Relaxed structures from a DFT study of benzene adsorbed on bare θ-TaN(0001), ending in Ta

They can include metastable forms and reference structures, such as a clean host or a free molecule. Learned potentials proposed many of the starting structures, and made any amorphous part.

A slab (C6H6N36Ta48), relaxed in rev-vdW-DF2 with the first 36 atoms held:
96
Lattice="10.1844 0 0 -5.0922 8.8199 0 0 0 30.102" pbc="T T F"
Ta 0 0 5.017
Ta 5.092 0 5.017
Ta 2.546 1.47 5.017
Ta 7.638 1.47 5.017
Ta 0 2.94 5.017
Ta 5.092 2.94 5.017
Ta -2.546 4.41 5.017
Ta 2.546 4.41 5.017
Ta 0 5.88 5.017
Ta 5.092 5.88 5.017
Ta -2.546 7.35 5.017
Ta 2.546 7.35 5.017
N 3.394 0 6.462
N 8.487 0 6.462
N 0.849 1.47 6.462
N 5.941 1.47 6.462
N -1.698 2.94 6.462
N 3.395 2.94 6.462
N 0.849 4.41 6.462
N 5.941 4.41 6.462
N -1.698 5.88 6.462
N 3.394 5.88 6.462
N -4.243 7.35 6.462
N 0.849 7.35 6.462
Ta 0 0 7.907
Ta 5.092 0 7.907
Ta 2.546 1.47 7.907
Ta 7.638 1.47 7.907
Ta 0 2.94 7.907
Ta 5.092 2.94 7.907
Ta -2.546 4.41 7.907
Ta 2.546 4.41 7.907
Ta 0 5.88 7.907
Ta 5.092 5.88 7.907
Ta -2.546 7.35 7.907
Ta 2.546 7.35 7.907
N 3.396 0.002 9.357
N 8.491 0.002 9.358
N 0.847 1.473 9.36
N 5.94 1.466 9.358
N 3.39 2.938 9.358
N 8.483 2.942 9.358
N 0.848 4.414 9.358
N 5.939 4.406 9.361
N -1.696 5.877 9.357
N 3.398 5.877 9.358
N 0.852 7.35 9.36
N 5.937 7.35 9.357
Ta 0 0.007 10.808
Ta 2.539 1.473 10.808
Ta 7.638 1.47 10.806
Ta -0.005 2.949 10.803
Ta 5.086 2.93 10.803
Ta 2.546 4.41 10.806
Ta 7.631 4.406 10.809
Ta 0.006 5.884 10.808
Ta 5.092 5.872 10.809
Ta -2.546 7.349 10.78
Ta 2.557 7.35 10.803
Ta 0.005 8.815 10.808
N 8.497 0.008 12.236
N 0.835 1.49 12.241
N 5.943 1.455 12.236
N 3.381 2.934 12.236
N 8.473 2.943 12.237
N 0.851 4.423 12.236
N 5.929 4.389 12.24
N -1.702 5.886 12.22
N 3.404 5.87 12.237
N -4.235 7.35 12.22
N 0.873 7.348 12.241
N -1.704 8.809 12.221
Ta -2.547 7.348 13.596
Ta 0.024 0.012 13.717
Ta 2.522 1.454 13.716
Ta 7.637 1.469 13.689
Ta 5.064 2.891 13.666
Ta -0.027 2.986 13.667
Ta 2.546 4.409 13.689
Ta 7.614 4.427 13.719
Ta -0.002 5.907 13.717
Ta 5.119 5.867 13.719
Ta 2.6 7.351 13.667
Ta -0.003 8.79 13.716
C -1.782 6.022 15.401
C -4.077 7.348 15.401
C -1.784 8.669 15.399
C -3.328 5.995 15.496
C -0.988 7.348 15.495
C -3.328 8.698 15.495
H 3.737 0.593 16.08
H -1.357 5.288 16.094
H 5.258 7.349 16.094
H 1.434 0.451 16.366
H 6.528 5.428 16.372
H -0.327 7.348 16.367

A slab (C6H6N36Ta48), relaxed in vdW-DF2 with the first 36 atoms held:
96
Lattice="10.427 0 0 -5.2135 9.03 0 0 0 30.819" pbc="T T F"
Ta 0 0 5.137
Ta 5.214 0 5.137
Ta 2.606 1.505 5.137
Ta 7.82 1.505 5.137
Ta 0 3.01 5.137
Ta 5.214 3.01 5.137
Ta -2.606 4.515 5.137
Ta 2.606 4.515 5.137
Ta 0 6.02 5.137
Ta 5.213 6.02 5.137
Ta -2.606 7.525 5.137
Ta 2.606 7.525 5.137
N 3.475 0 6.616
N 8.689 0 6.616
N 0.869 1.505 6.616
N 6.083 1.505 6.616
N -1.738 3.01 6.616
N 3.475 3.01 6.616
N 0.869 4.515 6.616
N 6.083 4.515 6.616
N -1.738 6.02 6.616
N 3.475 6.02 6.616
N -4.345 7.525 6.616
N 0.869 7.525 6.616
Ta 0 0 8.095
Ta 5.214 0 8.095
Ta 2.606 1.505 8.095
Ta 7.82 1.505 8.095
Ta 0 3.01 8.095
Ta 5.214 3.01 8.095
Ta -2.606 4.515 8.095
Ta 2.606 4.515 8.095
Ta 0 6.02 8.095
Ta 5.213 6.02 8.095
Ta -2.606 7.525 8.095
Ta 2.606 7.525 8.095
N 3.477 0.001 9.58
N 8.693 0.002 9.582
N 0.867 1.508 9.584
N 6.082 1.5 9.582
N 3.471 3.007 9.582
N 8.685 3.012 9.582
N 0.869 4.519 9.582
N 6.081 4.511 9.585
N -1.737 6.018 9.58
N 3.479 6.017 9.582
N 0.872 7.525 9.584
N 6.08 7.525 9.58
Ta -2.607 7.524 11.035
Ta 0.002 0.008 11.067
Ta 2.599 1.507 11.067
Ta 7.82 1.505 11.065
Ta -0.006 3.02 11.061
Ta 5.207 2.998 11.061
Ta 2.606 4.515 11.065
Ta 7.812 4.512 11.068
Ta 0.005 6.025 11.067
Ta 5.215 6.012 11.068
Ta 2.618 7.525 11.061
Ta 0.005 9.024 11.067
N 8.704 0.008 12.525
N 0.855 1.525 12.527
N 6.082 1.486 12.525
N 3.459 3 12.525
N 8.673 3.018 12.525
N 0.868 4.532 12.525
N 6.07 4.493 12.526
N -1.745 6.031 12.508
N 3.49 6.01 12.525
N -4.331 7.524 12.508
N 0.894 7.523 12.527
N -1.746 9.016 12.509
Ta -2.606 7.525 13.914
Ta 7.819 1.504 14.022
Ta 5.184 2.959 13.998
Ta -0.029 3.058 13.998
Ta 2.607 4.514 14.022
Ta 2.663 7.525 13.998
Ta 0.012 0.017 14.052
Ta 2.584 1.503 14.051
Ta 7.797 4.519 14.054
Ta 0.009 6.039 14.052
Ta 5.229 6.001 14.054
Ta 0.009 9.008 14.051
C -3.379 6.186 15.938
C -1.85 6.208 15.863
C -4.126 7.522 15.863
C -1.069 7.522 15.939
C -1.851 8.834 15.862
C -3.379 8.855 15.939
H 3.803 0.567 16.493
H -1.412 5.45 16.503
H 5.426 7.523 16.503
H 1.463 0.47 16.725
H 6.678 5.547 16.73
H -0.325 7.523 16.726
